Relaxed crystal structures

MnCoZn2 (Immm), relaxed in r2SCAN:
{"group": "Immm", "cell": {"a": 3.42, "b": 3.87, "c": 7.756}, "sites": [["Mn", "2a", 0, 0, 0], ["Co", "2c", 0.5, 0.5, 0], ["Zn", "4j", 0.5, 0, 0.2549]]}

Co4Zn9 (I-43m), relaxed in r2SCAN:
{"group": "I-43m", "cell": {"a": 8.78}, "sites": [["Co", "8c", 0.0958, 0.0958, 0.0958], ["Co", "8c", 0.8335, 0.8335, 0.8335], ["Zn", "12e", 0.3549, 0, 0], ["Zn", "24g", 0.2982, 0.2982, 0.0541]]}

CoZn3 (I4/mmm), relaxed in r2SCAN:
{"group": "I4/mmm", "cell": {"a": 3.742, "c": 14.452}, "sites": [["Co", "4e", 0, 0, 0.1188], ["Zn", "4c", 0, 0.5, 0], ["Zn", "4d", 0, 0.5, 0.25], ["Zn", "4e", 0, 0, 0.3721]]}

CoZn3 (R3), relaxed in r2SCAN:
{"group": "R3", "cell": {"a": 9.037, "c": 10.983}, "sites": [["Co", "3a", 0, 0, 0.064], ["Co", "3a", 0, 0, 0.6867], ["Co", "9b", 0.7156, 0.912, 0.1], ["Zn", "9b", 0.1253, 0.7512, 0.314], ["Zn", "9b", 0.869, 0.8044, 0.2569], ["Zn", "9b", 0.3311, 0.0915, 0.0439], ["Zn", "9b", 0.0003, 0.8303, 0.8718], ["Zn", "9b", 0.1351, 0.9496, 0.4897]]}

CuCoTe2 (P-3m1), relaxed in r2SCAN:
{"group": "P-3m1", "cell": {"a": 4.078, "c": 5.374}, "sites": [["Co", "1a", 0, 0, 0], ["Cu", "1b", 0, 0, 0.5], ["Te", "2d", "1/3", "2/3", 0.2304]]}

Co5Te8 (P-3m1), relaxed in r2SCAN:
{"group": "P-3m1", "cell": {"a": 7.701, "c": 5.471}, "sites": [["Co", "1a", 0, 0, 0], ["Co", "3e", 0.5, 0, 0], ["Co", "1b", 0, 0, 0.5], ["Te", "6i", 0.168, 0.832, 0.2311], ["Te", "2d", "1/3", "2/3", 0.7627]]}

CoAg3 (P4/nmm), relaxed in r2SCAN:
{"group": "P4/nmm", "origin": 2, "cell": {"a": 2.868, "c": 91.499}, "sites": [["Co", "2c", 0.25, 0.25, 0.0074], ["Co", "2c", 0.25, 0.25, 0.9777], ["Co", "2c", 0.25, 0.25, 0.0371], ["Co", "2c", 0.25, 0.25, 0.9481], ["Co", "2c", 0.25, 0.25, 0.0674], ["Co", "2c", 0.25, 0.25, 0.919], ["Ag", "2c", 0.25, 0.25, 0.101], ["Ag", "2c", 0.25, 0.25, 0.8763], ["Ag", "2c", 0.25, 0.25, 0.1465], ["Ag", "2c", 0.25, 0.25, 0.8307], ["Ag", "2c", 0.25, 0.25, 0.1921], ["Ag", "2c", 0.25, 0.25, 0.7851], ["Ag", "2c", 0.25, 0.25, 0.2377], ["Ag", "2c", 0.25, 0.25, 0.7395], ["Ag", "2c", 0.25, 0.25, 0.2833], ["Ag", "2c", 0.25, 0.25, 0.6939], ["Ag", "2c", 0.25, 0.25, 0.3289], ["Ag", "2c", 0.25, 0.25, 0.6483], ["Ag", "2c", 0.25, 0.25, 0.3745], ["Ag", "2c", 0.25, 0.25, 0.6027], ["Ag", "2c", 0.25, 0.25, 0.4202], ["Ag", "2c", 0.25, 0.25, 0.557], ["Ag", "2c", 0.25, 0.25, 0.4658], ["Ag", "2c", 0.25, 0.25, 0.5114]]}
